Relaxed structures: P-4m2 InGaAs2(001) [zincblende (100)] on R-3m SrCN2(01-12)

8 cells of InGaAs2(001) on 6 of SrCN2(01-12), with [100] along [2-1-10]; the film is strained by +0.5% and −4.3% in the plane and +1.9% along its normal. The learned potential PET-MAD placed the film on the substrate, for up to three pairs of terminations. DFT then relaxed up to 6 Å on each side of the interface, with the rest of the substrate held and the rest of the film rigid, and the same atoms of each slab alone.

The interface (64 As, 36 C, 32 Ga, 32 In, 72 N and 36 Sr atoms), relaxed in r2SCAN+rVV10:
272
Lattice="7.9044 0 0 0 16.599 0 0 0 53.76" pbc="T T F"
N 0.002 2.302 6.623
N 3.954 2.302 6.623
N 0.002 7.835 6.623
N 3.954 7.835 6.623
N 0.002 13.368 6.623
N 3.954 13.368 6.623
C 0.003 1.136 6.976
C 3.955 1.136 6.976
Sr 1.979 3.843 7.02
Sr 5.931 3.843 7.02
C 0.003 6.669 6.976
C 3.955 6.669 6.976
Sr 1.979 9.376 7.02
Sr 5.931 9.376 7.02
C 0.003 12.202 6.976
C 3.955 12.202 6.976
Sr 1.979 14.909 7.02
Sr 5.931 14.909 7.02
N 0.003 5.491 7.359
N 3.956 5.491 7.359
N 0.003 11.024 7.359
N 3.956 11.024 7.359
N 0.003 16.557 7.359
N 3.956 16.557 7.359
N 1.975 3.756 9.584
N 5.927 3.756 9.584
N 1.975 9.289 9.584
N 5.927 9.289 9.584
N 1.975 14.822 9.584
N 5.927 14.822 9.584
Sr 0.001 5.396 10.02
Sr 3.953 5.396 10.02
Sr 0.001 10.929 10.02
Sr 3.953 10.929 10.02
Sr 0.001 16.462 10.02
Sr 3.953 16.462 10.02
C 1.975 2.625 10.059
C 5.927 2.625 10.059
C 1.975 8.158 10.059
C 5.927 8.158 10.059
C 1.975 13.691 10.059
C 5.927 13.691 10.059
N 1.976 1.496 10.539
N 5.928 1.496 10.539
N 1.976 7.029 10.539
N 5.928 7.029 10.539
N 1.976 12.562 10.539
N 5.928 12.562 10.539
N 0 5.188 12.653
N 3.952 5.188 12.653
N 0 10.721 12.653
N 3.952 10.721 12.653
N 0 16.254 12.653
N 3.952 16.254 12.653
Sr 1.976 1.298 13.161
Sr 5.928 1.298 13.161
C 0 4.065 13.161
C 3.952 4.065 13.161
Sr 1.976 6.832 13.161
Sr 5.928 6.832 13.161
C 0 9.598 13.161
C 3.952 9.598 13.161
Sr 1.976 12.364 13.161
Sr 5.928 12.364 13.161
C 0 15.131 13.161
C 3.952 15.131 13.161
N 0 2.942 13.669
N 3.952 2.942 13.669
N 0 8.475 13.669
N 3.952 8.475 13.669
N 0 14.008 13.669
N 3.952 14.008 13.669
N 1.976 1.066 15.771
N 5.928 1.066 15.771
N 1.976 6.599 15.771
N 5.928 6.599 15.771
N 1.976 12.132 15.771
N 5.928 12.132 15.771
Sr 0 2.71 16.279
Sr 3.952 2.71 16.279
C 1.976 5.476 16.279
C 5.928 5.476 16.279
Sr 0 8.243 16.279
Sr 3.952 8.243 16.279
C 1.976 11.009 16.279
C 5.928 11.009 16.279
Sr 0 13.776 16.279
Sr 3.952 13.776 16.279
C 1.976 16.543 16.279
C 5.928 16.543 16.279
N 1.976 4.354 16.787
N 5.928 4.354 16.787
N 1.976 9.887 16.787
N 5.928 9.887 16.787
N 1.976 15.42 16.787
N 5.928 15.42 16.787
N 0.002 2.536 18.87
N 3.955 2.492 18.885
N 0 8.04 18.928
N 3.952 8 18.898
N 0.001 13.511 18.881
N 3.953 13.657 18.908
C 3.954 1.353 19.341
Sr 1.912 15.237 19.349
C 0.002 1.435 19.414
Sr 1.993 4.158 19.41
Sr 5.917 4.158 19.409
C 0.002 6.893 19.375
C 3.954 6.871 19.395
Sr 2.009 9.651 19.435
Sr 5.896 9.65 19.436
C 0.001 12.402 19.42
C 3.953 12.517 19.374
Sr 5.995 15.237 19.35
N 3.954 0.207 19.792
N 0.003 5.747 19.82
N 3.955 5.746 19.883
N 3.953 11.387 19.857
N 0.001 0.336 19.97
N 0 11.294 19.951
N 1.802 15.07 21.915
N 6.109 15.068 21.916
N 1.982 3.868 22.062
N 5.933 3.869 22.06
N 2.204 9.684 22.095
N 5.704 9.685 22.098
C 2.108 8.45 22.205
C 5.804 8.451 22.206
N 1.992 7.24 22.266
N 5.924 7.242 22.265
Sr 3.956 16.341 22.294
Sr 0.005 5.69 22.423
Sr 0.003 10.865 22.548
Sr 3.953 11.487 22.469
C 1.648 14.017 22.516
C 6.272 14.019 22.52
Sr 0.005 0.416 22.619
C 2.222 2.788 22.577
C 5.695 2.789 22.573
Sr 3.958 5.681 22.58
N 2.441 1.68 23.098
N 5.479 1.679 23.093
N 1.498 12.959 23.136
N 6.431 12.963 23.143
Ga 3.963 1.7 24.596
Ga 0.014 13.262 24.614
As 0.017 15.563 25.365
As 3.968 15.95 25.358
As 0.015 2.957 25.498
As 3.97 7.379 25.497
As 0.017 7.507 25.48
Ga 3.972 9.675 25.549
As 3.966 3.868 25.552
As 3.97 11.968 25.616
As 0.017 11.109 25.675
Ga 0.017 5.218 25.796
In 1.998 15.77 27.053
In 5.939 15.771 27.052
In 2.06 3.25 27.228
In 5.875 3.251 27.227
In 1.995 7.465 27.263
In 5.945 7.464 27.264
In 1.939 11.663 27.305
In 6.001 11.664 27.305
As 1.991 1.175 28.789
As 5.947 1.175 28.789
As 1.984 5.361 28.812
As 5.953 5.36 28.812
As 2.001 9.545 28.833
As 5.937 9.545 28.833
As 1.998 13.773 28.802
As 5.94 13.774 28.802
Ga 0.017 1.236 30.235
Ga 3.969 1.236 30.235
Ga 0.017 5.386 30.235
Ga 3.969 5.386 30.235
Ga 0.017 9.536 30.235
Ga 3.969 9.536 30.235
Ga 0.017 13.686 30.235
Ga 3.969 13.686 30.235
As 0.016 3.312 31.587
As 3.968 3.312 31.587
As 0.016 7.462 31.587
As 3.968 7.462 31.587
As 0.016 11.611 31.587
As 3.968 11.611 31.587
As 0.016 15.761 31.587
As 3.968 15.761 31.587
In 1.992 3.313 33.267
In 5.944 3.313 33.267
In 1.992 7.463 33.267
In 5.944 7.463 33.267
In 1.992 11.613 33.267
In 5.944 11.613 33.267
In 1.992 15.762 33.267
In 5.944 15.762 33.267
As 1.992 1.238 34.852
As 5.944 1.238 34.852
As 1.992 5.388 34.852
As 5.944 5.388 34.852
As 1.992 9.537 34.852
As 5.944 9.537 34.852
As 1.992 13.687 34.852
As 5.944 13.687 34.852
Ga 0.017 1.236 36.277
Ga 3.969 1.236 36.277
Ga 0.017 5.386 36.277
Ga 3.969 5.386 36.277
Ga 0.017 9.536 36.277
Ga 3.969 9.536 36.277
Ga 0.017 13.686 36.277
Ga 3.969 13.686 36.277
As 0.016 3.312 37.628
As 3.968 3.312 37.628
As 0.016 7.462 37.628
As 3.968 7.462 37.628
As 0.016 11.611 37.628
As 3.968 11.611 37.628
As 0.016 15.761 37.628
As 3.968 15.761 37.628
In 1.992 3.313 39.308
In 5.944 3.313 39.308
In 1.992 7.463 39.308
In 5.944 7.463 39.308
In 1.992 11.613 39.308
In 5.944 11.613 39.308
In 1.992 15.762 39.308
In 5.944 15.762 39.308
As 1.992 1.238 40.894
As 5.944 1.238 40.894
As 1.992 5.388 40.894
As 5.944 5.388 40.894
As 1.992 9.537 40.894
As 5.944 9.537 40.894
As 1.992 13.687 40.894
As 5.944 13.687 40.894
Ga 0.017 1.236 42.319
Ga 3.969 1.236 42.319
Ga 0.017 5.386 42.319
Ga 3.969 5.386 42.319
Ga 0.017 9.536 42.319
Ga 3.969 9.536 42.319
Ga 0.017 13.686 42.319
Ga 3.969 13.686 42.319
As 0.014 3.31 43.655
As 3.966 3.314 43.655
As 0.014 7.464 43.655
As 3.966 7.46 43.655
As 0.014 11.61 43.655
As 3.966 11.614 43.655
As 0.014 15.764 43.655
As 3.966 15.759 43.655
In 1.99 3.316 45.35
In 5.941 3.316 45.351
In 1.989 7.466 45.351
In 5.942 7.466 45.35
In 1.99 11.615 45.35
In 5.941 11.616 45.351
In 1.989 15.766 45.351
In 5.942 15.765 45.35
As 2.3 1.241 47.023
As 5.631 1.242 47.02
As 1.679 5.392 47.02
As 6.252 5.391 47.023
As 2.3 9.54 47.023
As 5.631 9.541 47.02
As 1.679 13.691 47.02
As 6.252 13.69 47.023
Ga 0.014 1.242 47.097
Ga 3.966 5.391 47.097
Ga 0.014 9.541 47.097
Ga 3.966 13.691 47.097

The strained slab of P-4m2 InGaAs2(001) [zincblende (100)] alone (64 As, 32 Ga and 32 In atoms), relaxed in r2SCAN+rVV10:
128
Lattice="7.9044 0 0 0 16.599 0 0 0 35.84" pbc="T T F"
Ga 3.972 1.237 7.068
As 0.02 3.092 7.103
As 3.972 3.531 7.103
Ga 0.02 5.387 7.068
As 3.973 7.242 7.103
As 0.02 7.681 7.103
Ga 3.972 9.536 7.068
As 0.02 11.392 7.104
As 3.972 11.831 7.103
Ga 0.02 13.686 7.068
As 3.973 15.542 7.103
As 0.02 15.98 7.103
In 1.996 3.312 8.872
In 5.948 3.312 8.871
In 1.996 7.462 8.871
In 5.948 7.462 8.872
In 1.996 11.611 8.872
In 5.948 11.612 8.871
In 1.996 15.761 8.871
In 5.948 15.761 8.872
As 1.995 1.238 10.468
As 5.952 1.238 10.468
As 1.999 5.388 10.468
As 5.947 5.387 10.468
As 1.995 9.537 10.468
As 5.952 9.537 10.468
As 1.999 13.687 10.468
As 5.947 13.687 10.468
Ga 0.021 1.24 11.893
Ga 3.973 1.24 11.893
Ga 0.021 5.39 11.893
Ga 3.973 5.39 11.893
Ga 0.021 9.54 11.893
Ga 3.973 9.54 11.893
Ga 0.021 13.689 11.893
Ga 3.973 13.689 11.893
As 0.02 3.316 13.245
As 3.972 3.316 13.245
As 0.02 7.465 13.245
As 3.972 7.465 13.245
As 0.02 11.615 13.245
As 3.972 11.615 13.245
As 0.02 15.765 13.245
As 3.972 15.765 13.245
In 1.996 3.317 14.925
In 5.948 3.317 14.925
In 1.996 7.467 14.925
In 5.948 7.467 14.925
In 1.996 11.616 14.925
In 5.948 11.616 14.925
In 1.996 15.766 14.925
In 5.948 15.766 14.925
As 1.996 1.242 16.51
As 5.949 1.242 16.51
As 1.996 5.391 16.51
As 5.949 5.391 16.51
As 1.996 9.541 16.51
As 5.949 9.541 16.51
As 1.996 13.691 16.51
As 5.949 13.691 16.51
Ga 0.021 1.24 17.935
Ga 3.973 1.24 17.935
Ga 0.021 5.39 17.935
Ga 3.973 5.39 17.935
Ga 0.021 9.54 17.935
Ga 3.973 9.54 17.935
Ga 0.021 13.689 17.935
Ga 3.973 13.689 17.935
As 0.02 3.316 19.286
As 3.972 3.316 19.286
As 0.02 7.465 19.286
As 3.972 7.465 19.286
As 0.02 11.615 19.286
As 3.972 11.615 19.286
As 0.02 15.765 19.286
As 3.972 15.765 19.286
In 1.996 3.317 20.966
In 5.948 3.317 20.966
In 1.996 7.467 20.966
In 5.948 7.467 20.966
In 1.996 11.616 20.966
In 5.948 11.616 20.966
In 1.996 15.766 20.966
In 5.948 15.766 20.966
As 1.996 1.242 22.552
As 5.949 1.242 22.552
As 1.996 5.391 22.552
As 5.949 5.391 22.552
As 1.996 9.541 22.552
As 5.949 9.541 22.552
As 1.996 13.691 22.552
As 5.949 13.691 22.552
Ga 0.021 1.24 23.977
Ga 3.973 1.24 23.977
Ga 0.021 5.39 23.977
Ga 3.973 5.39 23.977
Ga 0.021 9.54 23.977
Ga 3.973 9.54 23.977
Ga 0.021 13.689 23.977
Ga 3.973 13.689 23.977
As 0.018 3.314 25.314
As 3.97 3.318 25.313
As 0.018 7.468 25.313
As 3.97 7.464 25.314
As 0.018 11.613 25.314
As 3.97 11.617 25.313
As 0.018 15.767 25.313
As 3.97 15.763 25.314
In 1.994 3.32 27.009
In 5.946 3.32 27.009
In 1.994 7.47 27.009
In 5.947 7.469 27.009
In 1.994 11.619 27.009
In 5.946 11.62 27.009
In 1.994 15.769 27.009
In 5.947 15.769 27.009
As 2.305 1.244 28.681
As 5.635 1.246 28.678
As 1.683 5.395 28.678
As 6.257 5.394 28.681
As 2.305 9.544 28.681
As 5.635 9.545 28.678
As 1.683 13.695 28.678
As 6.257 13.694 28.681
Ga 0.018 1.245 28.755
Ga 3.97 5.395 28.755
Ga 0.018 9.545 28.755
Ga 3.97 13.695 28.755

The interface (64 As, 36 C, 32 Ga, 32 In, 72 N and 36 Sr atoms), relaxed in r2SCAN+rVV10:
272
Lattice="7.9044 0 0 0 16.599 0 0 0 53.76" pbc="T T F"
N 0.002 2.302 6.698
N 3.954 2.302 6.698
N 0.002 7.835 6.698
N 3.954 7.835 6.698
N 0.002 13.368 6.698
N 3.954 13.368 6.698
C 0.003 1.136 7.051
C 3.955 1.136 7.051
Sr 1.979 3.843 7.095
Sr 5.931 3.843 7.095
C 0.003 6.669 7.051
C 3.955 6.669 7.051
Sr 1.979 9.376 7.095
Sr 5.931 9.376 7.095
C 0.003 12.202 7.051
C 3.955 12.202 7.051
Sr 1.979 14.909 7.095
Sr 5.931 14.909 7.095
N 0.003 5.491 7.434
N 3.956 5.491 7.434
N 0.003 11.024 7.434
N 3.956 11.024 7.434
N 0.003 16.557 7.434
N 3.956 16.557 7.434
N 1.975 3.756 9.659
N 5.927 3.756 9.659
N 1.975 9.289 9.659
N 5.927 9.289 9.659
N 1.975 14.822 9.659
N 5.927 14.822 9.659
C 1.975 2.625 10.134
C 5.927 2.625 10.134
Sr 0.001 5.396 10.095
Sr 3.953 5.396 10.095
C 1.975 8.158 10.134
C 5.927 8.158 10.134
Sr 0.001 10.929 10.095
Sr 3.953 10.929 10.095
C 1.975 13.691 10.134
C 5.927 13.691 10.134
Sr 0.001 16.462 10.095
Sr 3.953 16.462 10.095
N 1.976 1.496 10.614
N 5.928 1.496 10.614
N 1.976 7.029 10.614
N 5.928 7.029 10.614
N 1.976 12.562 10.614
N 5.928 12.562 10.614
N 0 5.188 12.728
N 3.952 5.188 12.728
N 0 10.721 12.728
N 3.952 10.721 12.728
N 0 16.254 12.728
N 3.952 16.254 12.728
Sr 1.976 1.298 13.236
Sr 5.928 1.298 13.236
C 0 4.065 13.236
C 3.952 4.065 13.236
Sr 1.976 6.832 13.236
Sr 5.928 6.832 13.236
C 0 9.598 13.236
C 3.952 9.598 13.236
Sr 1.976 12.364 13.236
Sr 5.928 12.364 13.236
C 0 15.131 13.236
C 3.952 15.131 13.236
N 0 2.942 13.744
N 3.952 2.942 13.744
N 0 8.475 13.744
N 3.952 8.475 13.744
N 0 14.008 13.744
N 3.952 14.008 13.744
N 1.976 1.066 15.846
N 5.928 1.066 15.846
N 1.976 6.599 15.846
N 5.928 6.599 15.846
N 1.976 12.132 15.846
N 5.928 12.132 15.846
Sr 0 2.71 16.354
Sr 3.952 2.71 16.354
C 1.976 5.476 16.354
C 5.928 5.476 16.354
Sr 0 8.243 16.354
Sr 3.952 8.243 16.354
C 1.976 11.009 16.354
C 5.928 11.009 16.354
Sr 0 13.776 16.354
Sr 3.952 13.776 16.354
C 1.976 16.543 16.354
C 5.928 16.543 16.354
N 1.976 4.354 16.862
N 5.928 4.354 16.862
N 1.976 9.887 16.862
N 5.928 9.887 16.862
N 1.976 15.42 16.862
N 5.928 15.42 16.862
N 0 2.544 18.925
N 3.954 2.513 18.922
N 0.001 7.872 19
N 3.953 8.041 19.019
N 3.953 13.616 18.976
N 0.001 13.671 18.975
C 3.953 12.433 19.302
C 0 1.402 19.38
C 3.953 1.383 19.41
Sr 1.909 9.667 19.392
Sr 5.997 9.667 19.391
C 0 12.511 19.387
Sr 1.999 4.052 19.544
Sr 5.907 4.055 19.544
C 3.952 6.89 19.459
Sr 1.987 15.269 19.491
Sr 5.919 15.27 19.491
C 0.001 6.78 19.572
N 3.953 11.25 19.635
N 0.001 0.27 19.847
N 0.001 11.366 19.825
N 3.953 0.263 19.901
N 3.952 5.763 19.95
N 0.002 5.685 20.139
N 1.836 9.866 21.939
N 6.069 9.864 21.939
N 1.991 2.26 21.955
N 5.915 2.256 21.957
Sr 3.953 11.201 22.175
N 1.969 15.394 22.174
N 5.939 15.393 22.174
Sr 0.002 0.576 22.418
C 2.221 3.361 22.431
C 5.69 3.358 22.43
Sr 3.954 0.497 22.546
Sr 3.957 6.623 22.467
C 1.68 8.764 22.454
C 6.231 8.764 22.455
Sr 0.002 11.756 22.522
C 2.157 14.239 22.539
C 5.752 14.238 22.538
Sr 0.005 5.556 22.783
N 2.429 4.51 22.855
N 5.486 4.51 22.85
N 2.332 13.061 22.874
N 5.577 13.06 22.874
N 1.541 7.661 22.981
N 6.376 7.661 22.981
In 3.957 4.353 24.694
In 3.956 12.922 24.737
In 0.005 8.217 24.767
As 0.006 2.576 25.424
As 3.957 10.392 25.359
As 3.958 1.965 25.503
As 0.005 10.685 25.467
As 0.005 14.257 25.492
As 3.958 6.743 25.621
As 3.957 15.236 25.647
As 0.006 5.925 25.828
In 0.006 0.109 25.973
Ga 2.017 10.523 26.909
Ga 5.897 10.523 26.909
Ga 2.006 2.351 26.969
Ga 5.91 2.351 26.969
Ga 2.002 14.592 27.025
Ga 5.913 14.592 27.024
Ga 2.029 6.406 27.1
Ga 5.887 6.406 27.101
As 1.95 0.188 28.348
As 5.965 0.188 28.348
As 2.007 4.323 28.427
As 5.909 4.323 28.427
As 1.982 8.51 28.388
As 5.934 8.51 28.388
As 1.997 12.551 28.384
As 5.918 12.551 28.384
In 0.006 0.168 30.064
In 3.958 0.168 30.064
In 0.006 4.318 30.064
In 3.958 4.318 30.064
In 0.006 8.467 30.064
In 3.958 8.467 30.064
In 0.006 12.617 30.064
In 3.958 12.617 30.064
As 0.006 2.243 31.65
As 3.958 2.243 31.65
As 0.006 6.392 31.65
As 3.958 6.392 31.65
As 0.006 10.542 31.65
As 3.958 10.542 31.65
As 0.006 14.692 31.65
As 3.958 14.692 31.65
Ga 1.983 2.241 33.075
Ga 5.935 2.241 33.075
Ga 1.983 6.391 33.075
Ga 5.935 6.391 33.075
Ga 1.983 10.54 33.075
Ga 5.935 10.54 33.075
Ga 1.983 14.69 33.075
Ga 5.935 14.69 33.075
As 1.982 0.167 34.426
As 5.934 0.167 34.426
As 1.982 4.316 34.426
As 5.934 4.316 34.426
As 1.982 8.466 34.426
As 5.934 8.466 34.426
As 1.982 12.616 34.426
As 5.934 12.616 34.426
In 0.006 0.168 36.106
In 3.958 0.168 36.106
In 0.006 4.318 36.106
In 3.958 4.318 36.106
In 0.006 8.467 36.106
In 3.958 8.467 36.106
In 0.006 12.617 36.106
In 3.958 12.617 36.106
As 0.006 2.243 37.691
As 3.958 2.243 37.691
As 0.006 6.392 37.691
As 3.958 6.392 37.691
As 0.006 10.542 37.691
As 3.958 10.542 37.691
As 0.006 14.692 37.691
As 3.958 14.692 37.691
Ga 1.983 2.241 39.116
Ga 5.935 2.241 39.116
Ga 1.983 6.391 39.116
Ga 5.935 6.391 39.116
Ga 1.983 10.54 39.116
Ga 5.935 10.54 39.116
Ga 1.983 14.69 39.116
Ga 5.935 14.69 39.116
As 1.982 0.167 40.467
As 5.934 0.167 40.467
As 1.982 4.316 40.467
As 5.934 4.316 40.467
As 1.982 8.466 40.467
As 5.934 8.466 40.467
As 1.982 12.616 40.467
As 5.934 12.616 40.467
In 0.006 0.168 42.147
In 3.958 0.168 42.147
In 0.006 4.318 42.147
In 3.958 4.318 42.147
In 0.006 8.467 42.147
In 3.958 8.467 42.147
In 0.006 12.617 42.147
In 3.958 12.617 42.147
As 3.961 2.226 43.722
As 0.008 2.259 43.723
As 0.008 6.376 43.722
As 3.96 6.409 43.723
As 3.961 10.525 43.722
As 0.008 10.559 43.723
As 0.008 14.675 43.722
As 3.96 14.709 43.723
Ga 1.985 2.244 45.175
Ga 5.935 2.245 45.177
Ga 1.983 6.394 45.177
Ga 5.937 6.393 45.175
Ga 1.985 10.543 45.175
Ga 5.935 10.544 45.177
Ga 1.983 14.694 45.177
Ga 5.937 14.693 45.175
As 1.528 0.171 46.604
As 6.399 0.171 46.611
As 2.446 4.32 46.611
As 5.48 4.321 46.604
As 1.528 8.471 46.604
As 6.399 8.47 46.611
As 2.446 12.62 46.611
As 5.48 12.62 46.604
In 3.964 0.148 46.982
In 0.012 4.298 46.982
In 3.964 8.447 46.982
In 0.012 12.597 46.982

The strained slab of P-4m2 InGaAs2(001) [zincblende (100)] alone (64 As, 32 Ga and 32 In atoms), relaxed in r2SCAN+rVV10:
128
Lattice="7.9044 0 0 0 16.599 0 0 0 35.84" pbc="T T F"
In 0.004 0.191 6.996
In 3.956 4.341 6.994
In 0.004 8.491 6.995
In 3.957 12.641 6.994
As 3.958 1.875 7.3
As 0.005 2.658 7.302
As 0.005 6.024 7.302
As 3.957 6.807 7.3
As 3.957 10.175 7.3
As 0.005 10.957 7.301
As 0.005 14.324 7.303
As 3.957 15.107 7.3
Ga 1.982 2.266 8.805
Ga 5.933 2.266 8.806
Ga 1.981 6.416 8.806
Ga 5.932 6.415 8.805
Ga 1.981 10.565 8.805
Ga 5.933 10.566 8.806
Ga 1.982 14.715 8.806
Ga 5.932 14.715 8.806
As 1.971 0.191 10.183
As 5.947 0.191 10.183
As 1.995 4.341 10.183
As 5.923 4.341 10.183
As 1.971 8.49 10.183
As 5.947 8.49 10.183
As 1.995 12.64 10.183
As 5.923 12.64 10.183
In 0.007 0.192 11.857
In 3.959 0.192 11.857
In 0.007 4.342 11.857
In 3.959 4.342 11.857
In 0.007 8.491 11.857
In 3.959 8.491 11.857
In 0.007 12.641 11.857
In 3.959 12.641 11.857
As 0.007 2.266 13.442
As 3.959 2.266 13.442
As 0.007 6.416 13.442
As 3.959 6.416 13.442
As 0.007 10.566 13.442
As 3.959 10.566 13.442
As 0.007 14.716 13.442
As 3.959 14.716 13.442
Ga 1.984 2.265 14.867
Ga 5.936 2.265 14.867
Ga 1.984 6.415 14.867
Ga 5.936 6.415 14.867
Ga 1.984 10.564 14.867
Ga 5.936 10.564 14.867
Ga 1.984 14.714 14.867
Ga 5.936 14.714 14.867
As 1.983 0.19 16.218
As 5.935 0.19 16.218
As 1.983 4.34 16.218
As 5.935 4.34 16.218
As 1.983 8.49 16.218
As 5.935 8.49 16.218
As 1.983 12.64 16.218
As 5.935 12.64 16.218
In 0.007 0.192 17.898
In 3.959 0.192 17.898
In 0.007 4.342 17.898
In 3.959 4.342 17.898
In 0.007 8.491 17.898
In 3.959 8.491 17.898
In 0.007 12.641 17.898
In 3.959 12.641 17.898
As 0.007 2.266 19.484
As 3.959 2.266 19.484
As 0.007 6.416 19.484
As 3.959 6.416 19.484
As 0.007 10.566 19.484
As 3.959 10.566 19.484
As 0.007 14.716 19.484
As 3.959 14.716 19.484
Ga 1.984 2.265 20.908
Ga 5.936 2.265 20.908
Ga 1.984 6.415 20.908
Ga 5.936 6.415 20.908
Ga 1.984 10.564 20.908
Ga 5.936 10.564 20.908
Ga 1.984 14.714 20.908
Ga 5.936 14.714 20.908
As 1.983 0.19 22.26
As 5.935 0.19 22.26
As 1.983 4.34 22.26
As 5.935 4.34 22.26
As 1.983 8.49 22.26
As 5.935 8.49 22.26
As 1.983 12.64 22.26
As 5.935 12.64 22.26
In 0.007 0.192 23.94
In 3.959 0.192 23.94
In 0.007 4.342 23.94
In 3.959 4.342 23.94
In 0.007 8.491 23.94
In 3.959 8.491 23.94
In 0.007 12.641 23.94
In 3.959 12.641 23.94
As 3.962 2.25 25.514
As 0.01 2.283 25.515
As 0.01 6.4 25.514
As 3.962 6.433 25.515
As 3.962 10.549 25.514
As 0.01 10.583 25.515
As 0.01 14.699 25.514
As 3.962 14.732 25.515
Ga 1.987 2.267 26.968
Ga 5.936 2.269 26.969
Ga 1.984 6.418 26.969
Ga 5.939 6.417 26.968
Ga 1.987 10.567 26.968
Ga 5.936 10.568 26.969
Ga 1.984 14.718 26.969
Ga 5.939 14.716 26.968
As 1.529 0.195 28.396
As 6.4 0.194 28.404
As 2.448 4.344 28.404
As 5.481 4.345 28.396
As 1.529 8.495 28.396
As 6.4 8.494 28.404
As 2.448 12.644 28.404
As 5.481 12.644 28.396
In 3.965 0.172 28.774
In 0.013 4.321 28.774
In 3.965 8.471 28.774
In 0.013 12.621 28.774
